Relaxed structures: Hg2GeTe4

In Hg2GeTe4, one Hg atom in 10 (site 2 of 2) was replaced by Al, Ag or Au. All runs used one cell of 35 atoms, in which the atoms and the lattice relaxed.

Al substituting for Hg (site 2 of 2) in Hg2GeTe4 (I-4), 1 in 10, relaxed in r2SCAN:
{"group": "I-4", "cell": {"a": 13.886, "c": 12.143}, "sites": [["Al", "2b", 0, 0, 0.5], ["Ge", "2d", 0, 0.5, 0.75], ["Ge", "8g", 0.103, 0.8026, 0.2525], ["Hg", "2c", 0, 0.5, 0.25], ["Hg", "8g", 0.0967, 0.7966, 0.7489], ["Hg", "8g", 0.0979, 0.3007, 0.9997], ["Te", "8g", 0.0264, 0.6437, 0.6129], ["Te", "8g", 0.0426, 0.1607, 0.3918], ["Te", "8g", 0.0537, 0.1282, 0.8848], ["Te", "8g", 0.0728, 0.6566, 0.1196], ["Te", "8g", 0.2305, 0.2485, 0.6154]]}

Al substituting for Hg (site 2 of 2) in Hg2GeTe4 (I-4), 1 in 10, relaxed in PBEsol:
{"group": "I-4", "cell": {"a": 13.657, "c": 11.882}, "sites": [["Al", "2b", 0, 0, 0.5], ["Ge", "2d", 0, 0.5, 0.75], ["Ge", "8g", 0.103, 0.8016, 0.251], ["Hg", "2c", 0, 0.5, 0.25], ["Hg", "8g", 0.0968, 0.7982, 0.7491], ["Hg", "8g", 0.0983, 0.3016, 0.9987], ["Te", "8g", 0.0221, 0.647, 0.6093], ["Te", "8g", 0.045, 0.1653, 0.3947], ["Te", "8g", 0.0518, 0.1243, 0.8902], ["Te", "8g", 0.0767, 0.6529, 0.1135], ["Te", "8g", 0.2274, 0.2506, 0.6115]]}

Ag substituting for Hg (site 2 of 2) in Hg2GeTe4 (I-4), 1 in 10, relaxed in r2SCAN:
{"group": "I-4", "cell": {"a": 13.757, "c": 12.288}, "sites": [["Ag", "2b", 0, 0, 0.5], ["Ge", "2d", 0, 0.5, 0.75], ["Ge", "8g", 0.0992, 0.7998, 0.2507], ["Hg", "2c", 0, 0.5, 0.25], ["Hg", "8g", 0.0991, 0.3006, 0.0008], ["Hg", "8g", 0.1015, 0.8037, 0.7481], ["Te", "8g", 0.0277, 0.6462, 0.6174], ["Te", "8g", 0.043, 0.1687, 0.3857], ["Te", "8g", 0.0548, 0.128, 0.883], ["Te", "8g", 0.0739, 0.6536, 0.1166], ["Te", "8g", 0.2283, 0.2459, 0.6175]]}

Ag substituting for Hg (site 2 of 2) in Hg2GeTe4 (I-4), 1 in 10, relaxed in PBEsol:
{"group": "I-4", "cell": {"a": 13.556, "c": 11.952}, "sites": [["Ag", "2b", 0, 0, 0.5], ["Ge", "2d", 0, 0.5, 0.75], ["Ge", "8g", 0.0988, 0.8004, 0.2516], ["Hg", "2c", 0, 0.5, 0.25], ["Hg", "8g", 0.099, 0.3004, 0.0012], ["Hg", "8g", 0.1013, 0.8032, 0.7478], ["Te", "8g", 0.0238, 0.6488, 0.6122], ["Te", "8g", 0.0459, 0.1718, 0.392], ["Te", "8g", 0.0519, 0.1241, 0.8872], ["Te", "8g", 0.0777, 0.6516, 0.1128], ["Te", "8g", 0.2243, 0.2488, 0.6128]]}

Au substituting for Hg (site 2 of 2) in Hg2GeTe4 (I-4), 1 in 10, relaxed in r2SCAN:
{"group": "I-4", "cell": {"a": 13.751, "c": 12.263}, "sites": [["Au", "2b", 0, 0, 0.5], ["Ge", "2d", 0, 0.5, 0.75], ["Ge", "8g", 0.0992, 0.8007, 0.2525], ["Hg", "2c", 0, 0.5, 0.25], ["Hg", "8g", 0.0981, 0.3005, 0.9997], ["Hg", "8g", 0.1019, 0.8035, 0.7468], ["Te", "8g", 0.0273, 0.646, 0.6166], ["Te", "8g", 0.043, 0.1666, 0.3897], ["Te", "8g", 0.0542, 0.1278, 0.8819], ["Te", "8g", 0.0744, 0.6544, 0.1181], ["Te", "8g", 0.229, 0.2464, 0.6167]]}

Au substituting for Hg (site 2 of 2) in Hg2GeTe4 (I-4), 1 in 10, relaxed in PBEsol:
{"group": "I-4", "cell": {"a": 13.544, "c": 11.951}, "sites": [["Au", "2b", 0, 0, 0.5], ["Ge", "2d", 0, 0.5, 0.75], ["Ge", "8g", 0.0985, 0.801, 0.2527], ["Hg", "2c", 0, 0.5, 0.25], ["Hg", "8g", 0.098, 0.3007, 0.0002], ["Hg", "8g", 0.1017, 0.8028, 0.7471], ["Te", "8g", 0.0232, 0.6487, 0.6119], ["Te", "8g", 0.0462, 0.1702, 0.3948], ["Te", "8g", 0.0515, 0.124, 0.8866], ["Te", "8g", 0.0784, 0.6519, 0.1137], ["Te", "8g", 0.225, 0.2487, 0.6124]]}
